Relaxed structures from a DFT study of these cases:
- a regular Si-Si bond with added 2 F near the interface of SiO2 on Si(001) (model 3)
- a regular Si-Si bond near the interface of SiO2 on Si(001) (model 3)

They can include metastable forms and reference structures, such as a clean host or a free molecule. Learned potentials proposed many of the starting structures, and made any amorphous part.

A periodic cell (F2H6O69Si133), relaxed in r2SCAN:
210
Lattice="10.8886 0 0 0 10.8886 0 0.5359 0.1607 30.0152" pbc="T T T"
O 2.819 8.208 0.141
O 8.331 2.722 0.245
Si 4.418 4.116 0.649
Si 1.66 7.119 0.592
Si 3.937 9.332 0.613
Si 1.293 1.324 0.716
Si 9.155 9.117 0.743
Si 7.263 1.581 0.779
Si 9.441 3.798 0.825
Si 7.466 7.399 0.76
Si 2.828 5.429 1.836
Si 5.59 8.233 1.928
Si 2.844 0.059 1.952
Si 8.338 5.543 1.961
Si 0.108 8.228 1.965
Si 5.699 2.789 2.068
Si 8.321 10.864 2.094
Si 0.06 2.656 2.173
Si 4.239 6.782 3.244
Si 4.245 1.4 3.321
Si 1.508 4.114 3.32
Si 1.481 9.59 3.331
Si 7.01 4.187 3.396
Si 9.734 6.81 3.371
Si 6.859 9.584 3.4
Si 9.655 1.292 3.507
Si 2.878 8.176 4.619
Si 2.879 2.76 4.681
Si 0.185 5.459 4.733
Si 5.58 5.494 4.705
Si 8.301 8.189 4.682
Si 5.555 0.06 4.757
Si 8.321 2.762 4.75
Si 0.178 10.875 4.796
Si 1.532 1.397 6.081
Si 6.945 1.414 6.095
Si 4.238 4.116 6.055
Si 9.707 4.097 6.093
Si 1.548 6.842 6.052
Si 6.951 6.841 6.07
Si 4.201 9.534 6.052
Si 9.667 9.524 6.083
Si 5.594 2.775 7.434
Si 2.897 5.482 7.423
Si 8.322 5.464 7.418
Si 0.161 8.179 7.414
Si 5.587 8.204 7.426
Si 2.869 10.904 7.427
Si 8.332 10.925 7.425
Si 0.17 2.738 7.453
Si 4.241 1.391 8.756
Si 9.687 1.383 8.821
Si 1.539 4.111 8.778
Si 6.97 4.113 8.803
Si 4.248 6.833 8.812
Si 9.691 6.824 8.763
Si 1.505 9.543 8.79
Si 6.968 9.564 8.767
Si 5.621 0.061 10.095
Si 2.911 2.754 10.127
Si 11.057 5.474 10.105
Si 8.317 8.174 10.113
Si 8.32 2.755 10.182
Si 5.628 5.477 10.17
Si 2.869 8.197 10.165
Si 11.045 10.889 10.168
Si 4.298 9.585 11.443
Si 1.566 1.378 11.47
Si 6.921 1.392 11.532
Si 4.271 4.101 11.515
Si 9.703 4.165 11.489
Si 1.502 6.796 11.512
Si 6.995 6.834 11.538
Si 9.654 9.507 11.495
Si 11.103 2.793 12.753
Si 5.622 8.238 12.833
Si 8.252 10.845 12.831
Si 2.999 10.953 12.815
Si 5.604 2.78 12.947
Si 2.922 5.465 12.859
Si 8.37 5.497 12.931
Si 10.973 8.109 12.861
Si 9.635 1.455 13.956
Si 1.625 9.472 13.964
Si 1.572 4.073 14.192
Si 4.275 6.893 14.186
Si 4.271 1.396 14.337
Si 7 4.156 14.303
Si 6.927 9.514 14.316
Si 9.645 6.835 14.426
Si 11.027 10.849 15.019
Si 8.391 2.681 15.516
Si 2.792 8.16 15.508
F 10.016 9.677 15.49
Si 11.101 5.366 15.591
Si 5.697 5.661 15.591
Si 3.006 2.883 15.682
Si 5.607 10.894 15.699
Si 8.099 8.101 15.829
O 0.681 0.533 16.411
Si 10.112 3.617 16.783
Si 4.191 4.51 16.804
Si 3.949 9.643 16.847
Si 7.317 1.147 16.939
Si 1.789 6.502 16.903
O 2.264 2.364 17.084
Si 0.723 1.89 17.287
Si 6.678 6.987 17.292
O 8.49 0.098 17.447
O 3.024 5.528 17.362
H 3.029 10.603 17.511
Si 8.824 9.399 17.612
O 5.011 3.928 18.087
H 9.692 4.021 18.138
O 10.314 8.967 18.12
O 6.793 1.979 18.24
O 1.133 7.014 18.303
Si 5.186 8.501 18.408
O 0.387 1.395 18.765
Si 6.289 3.369 18.898
O 9.492 6.477 18.874
O 7.527 4.427 18.966
Si 10.676 7.607 18.962
F 8.024 8.986 18.961
Si 7.927 6.016 19.127
O 5.662 9.849 19.243
O 4.581 7.493 19.559
Si 10.879 1.191 20.295
O 5.756 3.073 20.379
O 9.268 1.042 20.508
O 11.009 8.037 20.485
O 7.709 6.337 20.721
Si 5.529 10.346 20.78
O 0.658 10.683 20.797
O 4.595 0.76 20.923
O 0.532 2.491 21.056
O 3.175 2.92 21.069
Si 4.46 7.611 21.175
Si 4.654 2.331 21.293
O 6.986 10.734 21.339
Si 10.905 9.341 21.443
Si 8.53 0.127 21.637
O 1.503 4.874 21.591
O 2.95 7.189 21.564
O 4.829 9.133 21.607
O 9.329 9.61 21.727
Si 1.747 3.261 21.769
O 5.469 6.616 21.943
Si 6.984 6.104 22.156
Si 2.288 6.003 22.439
O 6.999 4.542 22.613
O 5.181 2.568 22.809
O 0.794 9.07 22.825
O 8.671 0.902 23.041
O 3.489 5.207 23.176
O 1.677 2.743 23.292
O 7.647 6.966 23.363
Si 6.224 3.517 23.61
O 1.352 6.629 23.592
H 2.182 3.19 23.978
Si 0.638 8.009 24.028
O 9.98 7.694 24.254
O 7.225 2.567 24.447
Si 8.087 1.199 24.505
O 5.411 4.405 24.697
Si 3.969 5.12 24.705
Si 8.532 7.198 24.698
O 7.173 10.814 24.961
O 2.828 4.188 25.39
O 4.063 6.587 25.355
O 1.27 8.6 25.375
O 9.35 1.437 25.491
O 8.664 5.793 25.511
O 7.932 8.355 25.671
O 5.424 8.854 25.769
H 2.817 10.558 25.817
Si 6.882 9.558 25.949
O 0.77 2.708 26.198
Si 4.54 7.673 26.459
Si 2.13 9.433 26.46
Si 10.158 2.238 26.634
Si 2.057 3.563 26.664
O 9.337 3.601 26.972
Si 8.955 5.18 26.981
O 3.232 8.395 27.084
O 3.119 2.594 27.4
O 5.278 4.162 27.441
O 6.962 10.174 27.453
O 1.66 4.798 27.616
O 5.403 6.844 27.564
O 1.135 10.01 27.599
O 5.408 1.453 27.732
O 10.189 6.021 27.652
O 10.33 1.195 27.87
O 7.606 5.358 27.85
Si 4.587 2.811 28.037
Si 6.023 5.449 28.118
Si 6.17 0.234 28.497
Si 0.575 5.546 28.545
Si 11.021 10.797 28.589
O 9.925 9.752 29.18
O 1.353 6.757 29.285
H 7.723 7.317 29.341
O 5.095 10.201 29.286
O 7.217 0.929 29.504
O 4.459 3.089 29.629
O 10.9 4.468 29.599
H 2.354 2.416 29.732
O 5.775 5.361 29.725
O 0.919 0.392 29.912

A periodic cell (F2H6O69Si133), relaxed in r2SCAN:
210
Lattice="10.8886 0 0 0 10.8886 0 0.5359 0.1607 30.0152" pbc="T T T"
O 2.799 8.176 0.147
O 8.317 2.688 0.237
Si 1.643 7.09 0.602
Si 3.916 9.301 0.615
Si 1.266 1.268 0.731
Si 4.375 4.092 0.653
Si 7.431 7.353 0.732
Si 9.114 9.075 0.71
Si 7.237 1.559 0.77
Si 9.432 3.758 0.817
Si 2.79 5.392 1.841
Si 8.304 5.495 1.931
Si 0.062 8.185 1.945
Si 5.56 8.182 1.912
Si 2.816 10.897 1.959
Si 5.658 2.747 2.052
Si 8.278 10.814 2.068
Si 10.925 2.613 2.173
Si 4.204 6.735 3.231
Si 4.214 1.35 3.311
Si 1.473 4.067 3.316
Si 9.692 6.755 3.345
Si 1.436 9.534 3.317
Si 6.976 4.136 3.37
Si 6.821 9.53 3.379
Si 9.617 1.231 3.481
Si 2.827 8.112 4.599
Si 2.834 2.696 4.664
Si 8.272 2.692 4.719
Si 0.131 5.398 4.715
Si 5.535 5.428 4.675
Si 8.248 8.117 4.654
Si 5.509 10.882 4.738
Si 0.121 10.804 4.776
Si 1.478 1.325 6.048
Si 4.194 4.052 6.027
Si 1.495 6.775 6.029
Si 6.895 6.764 6.039
Si 4.147 9.464 6.025
Si 6.898 1.343 6.07
Si 9.653 4.021 6.062
Si 9.606 9.444 6.053
Si 10.995 2.65 7.417
Si 5.535 2.697 7.401
Si 2.839 5.402 7.39
Si 8.252 5.372 7.38
Si 5.519 8.114 7.39
Si 10.979 8.095 7.385
Si 2.8 10.822 7.392
Si 8.263 10.83 7.393
Si 4.172 1.312 8.708
Si 1.482 4.019 8.73
Si 9.618 6.724 8.718
Si 6.893 9.464 8.732
Si 9.629 1.274 8.775
Si 6.911 4.018 8.776
Si 4.176 6.753 8.784
Si 1.425 9.466 8.751
Si 10.976 5.355 10.044
Si 5.518 10.84 10.038
Si 8.251 2.611 10.13
Si 2.833 2.652 10.086
Si 5.557 5.386 10.127
Si 2.762 8.107 10.118
Si 8.251 8.074 10.068
Si 10.977 10.799 10.153
Si 9.664 3.989 11.415
Si 1.383 6.697 11.445
Si 4.147 9.526 11.393
Si 6.849 1.23 11.466
Si 1.496 1.292 11.463
Si 4.195 3.997 11.454
Si 6.926 6.74 11.487
Si 9.586 9.394 11.464
Si 5.494 8.175 12.71
Si 5.522 2.614 12.834
Si 11.037 2.664 12.785
Si 8.318 5.309 12.791
Si 2.797 5.36 12.752
Si 10.872 7.982 12.847
Si 8.159 10.688 12.802
Si 2.864 10.857 12.853
Si 9.559 1.267 13.951
Si 4.149 6.796 14.003
Si 1.473 9.36 14.019
Si 6.936 3.961 14.123
Si 1.52 4.02 14.184
Si 4.218 1.321 14.317
Si 9.537 6.609 14.333
Si 6.79 9.356 14.266
Si 10.8 10.612 15.142
Si 5.808 5.695 15.223
Si 8.352 2.586 15.444
Si 7.519 7.374 15.44
Si 2.811 8.098 15.457
Si 11.075 5.324 15.624
F 9.725 9.501 15.639
Si 3.059 2.926 15.653
Si 5.588 10.844 15.69
O 0.591 0.422 16.422
Si 10.072 3.528 16.732
Si 4.328 4.664 16.75
Si 3.979 9.566 16.847
Si 1.804 6.537 16.898
Si 7.281 1.15 16.954
O 2.252 2.324 16.984
Si 0.717 1.818 17.236
O 3.086 5.589 17.305
H 3.001 10.487 17.488
O 8.375 10.939 17.528
Si 7.288 7.716 17.736
H 9.594 3.895 18.081
O 5.115 4.112 18.057
O 6.842 2.13 18.194
O 10.199 8.934 18.189
Si 8.659 9.48 18.19
O 1.232 7.154 18.303
Si 5.311 8.678 18.52
O 0.412 1.357 18.74
Si 6.371 3.524 18.881
O 7.566 4.636 18.955
O 9.741 6.408 19.102
Si 10.786 7.671 19.055
Si 8.132 6.14 19.305
O 5.734 10.05 19.344
O 4.697 7.638 19.632
F 8.405 9.66 19.759
Si 10.96 1.303 20.302
O 5.85 3.195 20.364
O 11.099 8.224 20.547
O 9.363 1.186 20.609
O 0.648 2.673 20.895
O 7.893 6.374 20.899
Si 5.62 10.502 20.903
O 0.758 10.84 20.898
O 4.658 0.898 21.011
O 3.28 3.092 21.037
Si 4.575 7.733 21.25
Si 4.742 2.483 21.305
O 1.594 5.032 21.536
O 7.052 10.912 21.51
O 3.06 7.326 21.632
Si 11.011 9.5 21.559
Si 1.827 3.416 21.689
O 4.952 9.249 21.699
Si 8.62 0.291 21.757
O 5.573 6.7 21.982
O 9.483 9.825 22.002
Si 7.072 6.183 22.281
Si 2.367 6.117 22.448
O 5.239 2.718 22.828
O 7.086 4.631 22.76
O 0.934 9.154 22.907
O 8.698 1.144 23.122
O 1.687 2.855 23.192
O 3.541 5.283 23.188
O 7.681 7.083 23.478
O 1.412 6.691 23.608
Si 6.254 3.612 23.715
H 2.176 3.261 23.914
Si 0.718 8.069 24.08
O 10.057 7.753 24.298
Si 8.06 1.27 24.585
O 7.173 2.626 24.604
Si 3.95 5.173 24.736
O 5.411 4.505 24.771
Si 8.614 7.277 24.782
O 7.172 10.833 24.942
O 2.806 4.199 25.36
O 3.983 6.627 25.42
O 1.342 8.614 25.448
O 9.29 1.429 25.62
O 8.719 5.853 25.566
O 5.487 8.812 25.736
O 8.034 8.436 25.759
H 2.822 10.634 25.86
Si 6.907 9.584 25.95
O 0.748 2.696 26.16
Si 4.561 7.7 26.485
Si 2.176 9.492 26.515
Si 2.021 3.571 26.626
Si 10.159 2.252 26.693
O 9.37 3.635 27.022
Si 8.951 5.203 27.03
O 3.315 8.498 27.142
O 3.072 2.609 27.382
O 6.921 10.206 27.447
O 5.232 4.161 27.457
O 1.596 4.808 27.561
O 5.404 6.845 27.584
O 5.34 1.45 27.742
O 1.165 10.042 27.651
O 10.142 6.054 27.754
O 10.377 1.233 27.942
O 7.572 5.328 27.853
Si 4.529 2.814 28.04
Si 5.995 5.437 28.133
Si 6.121 0.241 28.499
Si 0.56 5.53 28.563
Si 11.009 10.787 28.628
O 9.891 9.726 29.149
O 1.369 6.725 29.283
H 7.675 7.282 29.315
O 5.07 10.191 29.298
O 7.181 0.939 29.485
O 4.381 3.087 29.631
O 10.927 4.423 29.612
H 2.304 2.303 29.685
O 5.744 5.338 29.739
O 0.852 0.313 30.006

A periodic cell (F2H6O69Si133), relaxed in HSE06:
210
Lattice="10.8886 0 0 0 10.8886 0 0.5359 0.1607 30.0152" pbc="T T T"
O 2.811 8.184 0.192
O 8.316 2.704 0.283
Si 1.657 7.098 0.64
Si 4.389 4.115 0.675
Si 9.128 9.093 0.748
Si 3.925 9.31 0.655
Si 1.275 1.272 0.756
Si 7.24 1.571 0.806
Si 7.446 7.368 0.782
Si 9.433 3.77 0.857
Si 2.809 5.409 1.876
Si 5.57 8.194 1.949
Si 2.815 0.012 1.994
Si 8.311 5.506 1.976
Si 0.071 8.194 1.977
Si 5.658 2.759 2.078
Si 8.285 10.829 2.101
Si 0.044 2.618 2.197
Si 4.216 1.361 3.337
Si 1.483 4.077 3.337
Si 4.214 6.75 3.265
Si 6.976 4.146 3.399
Si 9.701 6.768 3.377
Si 1.44 9.541 3.35
Si 6.829 9.544 3.409
Si 9.625 1.244 3.51
Si 2.833 8.123 4.626
Si 2.839 2.708 4.687
Si 8.276 2.704 4.741
Si 0.142 5.407 4.736
Si 5.54 5.44 4.703
Si 8.254 8.13 4.676
Si 0.126 10.816 4.801
Si 5.513 10.897 4.761
Si 4.198 4.063 6.047
Si 1.502 6.785 6.05
Si 4.152 9.478 6.045
Si 1.483 1.338 6.067
Si 6.903 1.356 6.088
Si 9.659 4.034 6.078
Si 6.901 6.777 6.059
Si 9.61 9.456 6.073
Si 5.541 2.711 7.415
Si 10.999 2.662 7.431
Si 2.844 5.414 7.407
Si 8.258 5.384 7.393
Si 5.524 8.127 7.404
Si 10.984 8.106 7.397
Si 2.805 10.835 7.407
Si 8.267 10.843 7.408
Si 4.177 1.325 8.717
Si 1.485 4.032 8.74
Si 9.622 6.737 8.727
Si 6.897 9.477 8.742
Si 9.632 1.287 8.785
Si 6.917 4.031 8.786
Si 4.18 6.767 8.795
Si 1.429 9.479 8.759
Si 10.98 5.37 10.049
Si 5.522 10.854 10.043
Si 8.253 2.624 10.136
Si 2.837 2.665 10.089
Si 5.563 5.399 10.131
Si 2.765 8.12 10.124
Si 8.255 8.086 10.073
Si 10.98 10.812 10.156
Si 9.666 4.004 11.414
Si 1.384 6.715 11.448
Si 4.149 9.542 11.393
Si 6.853 1.243 11.468
Si 1.5 1.304 11.46
Si 4.199 4.011 11.451
Si 6.928 6.755 11.488
Si 9.59 9.408 11.464
Si 2.8 5.373 12.742
Si 5.496 8.191 12.704
Si 5.522 2.626 12.828
Si 11.039 2.677 12.774
Si 8.319 5.326 12.785
Si 10.875 8.001 12.848
Si 8.162 10.698 12.8
Si 2.867 10.872 12.848
Si 9.564 1.281 13.94
Si 4.149 6.811 13.989
Si 1.48 9.379 14.019
Si 6.937 3.977 14.108
Si 1.52 4.033 14.166
Si 4.216 1.335 14.307
Si 9.533 6.628 14.323
Si 6.788 9.369 14.26
Si 10.803 10.632 15.14
Si 5.805 5.708 15.202
Si 8.352 2.602 15.42
Si 7.512 7.386 15.432
Si 2.82 8.11 15.447
Si 3.051 2.94 15.638
Si 11.077 5.339 15.593
F 9.73 9.513 15.608
Si 5.583 10.857 15.676
O 0.563 0.435 16.437
Si 10.067 3.551 16.7
Si 4.321 4.677 16.727
Si 3.983 9.576 16.843
Si 7.274 1.168 16.926
Si 1.8 6.547 16.872
O 2.238 2.332 16.959
Si 0.703 1.844 17.225
O 3.081 5.603 17.279
H 2.997 10.496 17.469
O 8.359 10.946 17.486
Si 7.278 7.727 17.733
H 9.582 3.935 18.039
O 5.117 4.129 18.027
O 6.838 2.152 18.162
O 10.178 8.936 18.161
Si 8.646 9.497 18.164
O 1.21 7.161 18.267
Si 5.306 8.69 18.526
O 0.388 1.427 18.739
Si 6.366 3.54 18.856
O 7.56 4.651 18.938
Si 10.774 7.684 19.028
O 9.73 6.425 19.099
Si 8.125 6.149 19.302
O 5.726 10.062 19.345
O 4.709 7.654 19.647
F 8.405 9.716 19.723
Si 10.954 1.339 20.302
O 5.838 3.209 20.334
O 11.104 8.251 20.509
O 9.362 1.226 20.632
O 0.654 2.692 20.913
O 7.885 6.369 20.895
Si 5.617 10.522 20.898
O 0.75 10.863 20.863
O 4.659 0.918 20.997
O 3.28 3.112 21.038
Si 4.742 2.501 21.288
Si 4.586 7.758 21.263
Si 11.01 9.521 21.522
O 7.051 10.928 21.502
O 1.602 5.047 21.563
O 3.077 7.335 21.639
Si 1.834 3.432 21.704
O 4.943 9.279 21.7
Si 8.619 0.302 21.755
O 5.599 6.755 22.012
O 9.482 9.834 21.964
Si 7.089 6.206 22.293
Si 2.372 6.142 22.463
O 5.249 2.734 22.804
O 7.071 4.66 22.78
O 0.928 9.18 22.87
O 8.698 1.114 23.142
O 1.707 2.864 23.202
O 3.539 5.315 23.215
O 7.743 7.09 23.476
O 1.408 6.735 23.603
Si 6.245 3.62 23.712
H 2.161 3.292 23.932
Si 0.734 8.123 24.068
O 10.082 7.819 24.348
Si 8.059 1.279 24.596
O 7.172 2.631 24.584
O 5.387 4.477 24.782
Si 3.946 5.181 24.759
Si 8.642 7.309 24.798
O 7.167 10.856 24.984
O 2.784 4.229 25.381
O 4.01 6.627 25.449
O 1.402 8.697 25.399
O 9.289 1.466 25.623
O 8.76 5.891 25.589
O 8.023 8.456 25.764
O 5.485 8.826 25.778
H 2.869 10.686 25.95
Si 6.902 9.601 25.981
O 0.754 2.707 26.193
Si 4.562 7.708 26.516
Si 2.194 9.523 26.532
Si 10.159 2.269 26.707
Si 2.025 3.586 26.653
O 9.379 3.657 27.035
Si 8.971 5.228 27.048
O 3.304 8.497 27.156
O 3.094 2.636 27.393
O 5.266 4.17 27.484
O 6.916 10.219 27.48
O 1.598 4.806 27.606
O 5.4 6.855 27.619
O 1.141 10.034 27.648
O 5.343 1.464 27.793
O 10.16 6.065 27.787
O 10.366 1.232 27.942
O 7.587 5.365 27.859
Si 4.543 2.837 28.067
Si 6.013 5.454 28.157
Si 6.126 0.253 28.539
Si 0.568 5.535 28.604
Si 11.009 10.796 28.636
O 9.901 9.742 29.19
O 1.386 6.719 29.328
O 5.082 10.204 29.345
H 7.696 7.287 29.368
O 7.187 0.949 29.522
O 4.376 3.127 29.65
H 2.349 2.315 29.737
O 10.921 4.442 29.654
O 5.771 5.348 29.762
O 0.874 0.337 29.994
